Relaxed structures: R-3m BaTiF6(10-10) on R-3c Ga2O3(01-12)

1 cell of BaTiF6(10-10) on 2 of Ga2O3(01-12), with [0001] along [20-2-1]; the film is strained by +3.8% and −3.1% in the plane and +0.4% along its normal. The learned potential PET-MAD placed the film on the substrate, for up to three pairs of terminations. DFT then relaxed up to 6 Å on each side of the interface, with the rest of the substrate held and the rest of the film rigid, and the same atoms of each slab alone.

The interface (9 Ba, 54 F, 40 Ga, 60 O and 9 Ti atoms), relaxed in r2SCAN+rVV10:
172
Lattice="4.9855 5.3197 0 -4.9855 5.3197 0 0 0 51.2" pbc="T T F"
O 0.734 3.525 6.793
O -3.223 6.185 6.793
O 1.763 6.185 6.793
O 0.734 8.844 6.793
Ga 2.32 2.64 7.218
Ga -4.808 5.299 7.218
Ga 0.178 5.299 7.218
Ga 2.32 7.96 7.218
O -0.957 1.434 7.782
O -1.532 4.095 7.782
O 3.454 4.095 7.782
O -0.957 6.754 7.782
Ga -0.043 2.933 8.593
Ga -2.447 5.594 8.594
Ga 2.539 5.594 8.594
Ga -0.043 8.253 8.593
O 1.713 2.186 9.025
O -4.201 4.846 9.024
O 0.785 4.846 9.024
O 1.713 7.506 9.025
O -0.766 3.087 10.378
O -1.725 5.749 10.379
O 3.261 5.749 10.379
O -0.766 8.406 10.378
Ga 0.003 4.985 10.748
Ga 0.003 10.305 10.748
Ga -2.495 7.646 10.75
Ga 2.491 7.646 10.75
O 0.98 1.133 11.507
O -3.473 3.793 11.507
O 1.513 3.793 11.507
O 0.98 6.453 11.507
Ga 0 2.605 12.271
Ga -2.493 5.265 12.271
Ga 2.493 5.265 12.271
Ga 0 7.925 12.271
O -0.756 4.502 12.608
O -1.736 7.162 12.608
O 3.249 7.162 12.608
O -0.756 9.822 12.608
O 0.756 2.76 14.036
O -3.249 5.42 14.036
O 1.736 5.42 14.036
O 0.756 8.08 14.036
Ga 0 4.657 14.373
Ga -2.493 7.317 14.373
Ga 2.493 7.317 14.373
Ga 0 9.977 14.373
O -1.513 3.469 15.138
O -0.98 6.129 15.138
O 4.005 6.129 15.138
O -1.513 8.789 15.138
Ga 0 2.281 15.902
Ga -2.493 4.941 15.902
Ga 2.493 4.941 15.902
Ga 0 7.601 15.902
O 0.756 4.178 16.239
O -3.249 6.838 16.239
O 1.736 6.838 16.239
O 0.756 9.498 16.239
O -0.756 2.437 17.667
O -1.736 5.097 17.667
O 3.249 5.097 17.667
O -0.756 7.757 17.667
Ga 0 4.333 18.004
Ga -2.493 6.993 18.004
Ga 2.493 6.993 18.004
Ga 0 9.653 18.004
O 1.512 3.145 18.734
O -3.998 5.79 18.765
O 0.978 5.812 18.757
O 1.515 8.459 18.77
Ga -0.004 1.948 19.498
Ga 2.485 4.613 19.504
Ga 0.006 7.27 19.531
Ga -2.493 4.605 19.557
O -0.768 9.168 19.85
O -0.751 3.854 19.88
O -1.728 6.508 19.888
O 3.259 6.511 19.888
O 0.805 2.076 21.197
O 1.763 4.75 21.236
O -3.26 4.701 21.325
O 0.77 7.474 21.306
Ga 0.029 4.012 21.642
Ga -0.041 9.347 21.585
Ga -2.443 6.694 21.668
Ga 2.514 6.656 21.669
O -1.504 2.801 22.435
O -0.972 5.486 22.383
O 4.07 5.459 22.495
O -1.424 8.159 22.456
Ga 0.125 1.688 22.987
Ga 0.107 6.878 23.093
Ga -2.465 4.344 23.184
Ga 2.397 4.329 23.173
O 0.77 3.443 23.395
O 1.77 6.131 23.406
O -3.238 6.175 23.455
O 0.804 8.85 23.838
F -1.707 4.351 24.848
F 3.146 3.873 24.913
F -0.369 7.011 24.969
Ti 0.014 8.935 25.478
F -0.079 0.13 25.839
Ba -2.623 6.482 26.06
F 1.528 8.816 26.515
F 1.575 5.608 26.59
F -0.868 8.286 27.073
F 0.76 3.015 27.156
F -0.999 4.825 27.387
Ba -1.768 2.094 27.999
Ti 0.759 4.733 27.968
F 2.465 4.558 28.72
F -2.563 6.5 28.707
F 0.644 6.429 28.796
F -0.049 0.411 29.248
F -3.266 3.904 29.341
F 0.052 3.849 29.49
Ba -0.893 8.279 30.046
Ti -3.389 5.616 30.139
F -1.756 1.968 30.753
F 1.533 2.011 30.868
F -1.71 5.43 30.871
F 2.475 4.755 31.484
F 0.731 6.65 31.483
F -4.205 4.795 31.601
Ba -0.071 3.828 32.243
Ti 2.42 6.486 32.242
F -0.925 8.175 32.883
F -0.879 0.997 33.001
F -2.621 2.898 32.997
F 1.562 2.217 33.613
F -1.679 5.642 33.614
F 1.611 5.682 33.73
Ba -4.226 4.715 34.372
Ti -1.735 7.372 34.371
F -0.095 3.742 35.012
F 3.195 3.784 35.127
F -0.048 7.203 35.131
F -0.848 1.209 35.743
F -2.593 3.104 35.742
F -2.543 6.569 35.86
Ti -0.904 2.939 36.501
Ba 1.591 5.602 36.502
F -4.249 4.628 37.142
F 0.783 2.77 37.26
F -0.96 4.671 37.257
F 3.224 3.99 37.872
F -0.017 7.415 37.873
F -1.712 2.135 37.989
Ti -0.074 9.143 38.614
Ba -2.567 6.464 38.689
F -0.185 0.213 39.388
F -3.38 3.696 39.393
F 1.599 5.595 39.385
F 0.957 3.043 39.972
F -0.882 4.863 39.984
F -0.874 8.312 40.105
Ba -1.691 2.064 40.77
Ti 0.764 4.7 40.825
F -2.654 6.363 41.432
F 2.439 4.605 41.669
F 0.661 6.412 41.655
F -0.117 0.457 42.229
F -3.263 3.825 42.188
F -0.077 3.804 42.165
Ba -0.909 8.211 42.75
Ti -3.371 5.576 43.027
F 1.576 1.956 43.731
F -1.665 5.513 43.673
F -4.277 4.649 44.344

The strained slab of R-3m BaTiF6(10-10) alone (9 Ba, 54 F and 9 Ti atoms), relaxed in r2SCAN+rVV10:
72
Lattice="4.9855 5.3197 0 -4.9855 5.3197 0 0 0 33.6" pbc="T T F"
F -4.194 4.777 6.853
F 3.166 3.883 7.537
F -0.044 7.463 7.472
Ti -0.102 9.165 8.174
Ba -2.561 6.528 8.423
F -0.22 0.273 9.012
F -3.355 3.659 8.971
F 1.603 5.639 9.019
F 0.863 3.013 9.515
F -0.921 4.82 9.5
F -0.815 8.365 9.764
Ti 0.756 4.725 10.347
Ba -1.773 2.042 10.429
F -2.6 6.415 11.064
F 2.4 4.555 11.189
F 0.547 6.374 11.209
F -0.1 0.394 11.791
F -0.083 3.821 11.785
F -3.29 3.876 11.796
Ba -0.908 8.274 12.506
Ti -3.401 5.591 12.561
F -1.76 1.958 13.184
F 1.53 2 13.299
F -1.714 5.419 13.302
F 2.472 4.745 13.915
F 0.727 6.64 13.914
F -4.209 4.785 14.031
Ba -0.075 3.818 14.674
Ti 2.416 6.475 14.672
F -0.929 8.164 15.313
F -0.883 0.986 15.432
F -2.625 2.887 15.428
F 1.558 2.207 16.043
F -1.683 5.632 16.045
F 1.608 5.671 16.161
Ba -4.229 4.704 16.803
Ti -1.739 7.362 16.802
F -0.098 3.731 17.443
F 3.191 3.774 17.558
F -0.052 7.192 17.561
F -0.852 1.198 18.174
F -2.596 3.093 18.173
F -2.547 6.558 18.29
Ti -0.908 2.929 18.931
Ba 1.587 5.591 18.933
F -4.253 4.617 19.573
F 0.779 2.759 19.691
F -0.963 4.66 19.687
F 3.22 3.98 20.303
F -0.021 7.405 20.304
F -1.716 2.125 20.42
Ti -0.078 9.133 21.044
Ba -2.571 6.453 21.119
F -0.189 0.203 21.819
F -3.384 3.686 21.823
F 1.596 5.585 21.816
F 0.953 3.032 22.403
F -0.885 4.852 22.415
F -0.878 8.301 22.536
Ba -1.694 2.053 23.2
Ti 0.76 4.689 23.256
F -2.658 6.353 23.863
F 2.436 4.595 24.1
F 0.657 6.401 24.086
F -3.267 3.814 24.619
F -0.081 3.793 24.595
F -0.121 0.447 24.66
Ba -0.913 8.2 25.181
Ti -3.375 5.566 25.458
F -1.669 5.502 26.103
F 1.573 1.946 26.162
F -4.281 4.638 26.775
